Relaxed crystal structures

In4GeTe4 (Pa-3), relaxed in r2SCAN+rVV10:
{"group": "Pa-3", "cell": {"a": 13.257}, "sites": [["Ge", "8c", 0.1004, 0.1004, 0.1004], ["In", "8c", 0.2163, 0.2163, 0.2163], ["In", "24d", 0.9437, 0.2146, 0.0492], ["Te", "8c", 0.4232, 0.4232, 0.4232], ["Te", "24d", 0.1645, 0.4272, 0.2373]]}

In4SiTe4 (Pa-3), relaxed in r2SCAN+rVV10:
{"group": "Pa-3", "cell": {"a": 13.204}, "sites": [["Si", "8c", 0.1007, 0.1007, 0.1007], ["In", "8c", 0.2152, 0.2152, 0.2152], ["In", "24d", 0.9453, 0.2136, 0.0512], ["Te", "8c", 0.4231, 0.4231, 0.4231], ["Te", "24d", 0.1634, 0.4267, 0.2382]]}

In4SnTe4 (Pa-3), relaxed in r2SCAN+rVV10:
{"group": "Pa-3", "cell": {"a": 13.458}, "sites": [["Sn", "8c", 0.0985, 0.0985, 0.0985], ["In", "8c", 0.2203, 0.2203, 0.2203], ["In", "24d", 0.9352, 0.2187, 0.0412], ["Te", "8c", 0.4238, 0.4238, 0.4238], ["Te", "24d", 0.1684, 0.4282, 0.2331]]}

In3AsTe3 (I-43m), relaxed in r2SCAN+rVV10:
{"group": "I-43m", "cell": {"a": 12.343}, "sites": [["In", "12d", 0.25, 0.5, 0], ["In", "12e", 0.2199, 0, 0], ["As", "8c", 0.8609, 0.8609, 0.8609], ["Te", "24g", 0.136, 0.136, 0.3585]]}

CdIn3SbTe4 (Pa-3), relaxed in r2SCAN+rVV10:
{"group": "Pa-3", "cell": {"a": 13.436}, "sites": [["Sb", "8c", 0.1034, 0.1034, 0.1034], ["Cd", "8c", 0.226, 0.226, 0.226], ["In", "24d", 0.9358, 0.2179, 0.0395], ["Te", "8c", 0.4233, 0.4233, 0.4233], ["Te", "24d", 0.1672, 0.4327, 0.2358]]}

In3GaGeTe4 (Pa-3), relaxed in r2SCAN+rVV10:
{"group": "Pa-3", "cell": {"a": 13.15}, "sites": [["Ge", "8c", 0.1057, 0.1057, 0.1057], ["Ga", "8c", 0.2156, 0.2156, 0.2156], ["In", "24d", 0.943, 0.2136, 0.0546], ["Te", "8c", 0.4237, 0.4237, 0.4237], ["Te", "24d", 0.1613, 0.4133, 0.2365]]}

In4GeTe3Se (Pa-3), relaxed in r2SCAN+rVV10:
{"group": "Pa-3", "cell": {"a": 12.979}, "sites": [["Ge", "8c", 0.1008, 0.1008, 0.1008], ["In", "8c", 0.2181, 0.2181, 0.2181], ["In", "24d", 0.9448, 0.2233, 0.0468], ["Se", "8c", 0.4234, 0.4234, 0.4234], ["Te", "24d", 0.1711, 0.434, 0.2329]]}

In4SiTe3Se (Pa-3), relaxed in r2SCAN+rVV10:
{"group": "Pa-3", "cell": {"a": 12.927}, "sites": [["Si", "8c", 0.1012, 0.1012, 0.1012], ["In", "8c", 0.2171, 0.2171, 0.2171], ["In", "24d", 0.9463, 0.2221, 0.0488], ["Se", "8c", 0.4232, 0.4232, 0.4232], ["Te", "24d", 0.1702, 0.4337, 0.2336]]}

In4GeTe3S (Pa-3), relaxed in r2SCAN+rVV10:
{"group": "Pa-3", "cell": {"a": 12.848}, "sites": [["Ge", "8c", 0.1004, 0.1004, 0.1004], ["In", "8c", 0.2185, 0.2185, 0.2185], ["In", "24d", 0.9442, 0.2271, 0.0469], ["S", "8c", 0.4203, 0.4203, 0.4203], ["Te", "24d", 0.1731, 0.4365, 0.2298]]}

In4GeTe4 (I-4), relaxed in r2SCAN+rVV10:
{"group": "I-4", "cell": {"a": 9.9, "c": 6.271}, "sites": [["Ge", "2a", 0, 0, 0], ["In", "8g", 0.1904, 0.9041, 0.2424], ["Te", "8g", 0.1805, 0.4097, 0.0204]]}

In4GeTe4 (P-3m1), relaxed in r2SCAN+rVV10:
{"group": "P-3m1", "cell": {"a": 4.274, "c": 38.916}, "sites": [["Ge", "2d", "1/3", "2/3", 0.0094], ["In", "2d", "1/3", "2/3", 0.0768], ["Te", "2c", 0, 0, 0.1126], ["Te", "2d", "1/3", "2/3", 0.1996], ["In", "2c", 0, 0, 0.2356], ["In", "2c", 0, 0, 0.307], ["Te", "2d", "1/3", "2/3", 0.343], ["Te", "2d", "1/3", "2/3", 0.5716], ["In", "2c", 0, 0, 0.4644]]}
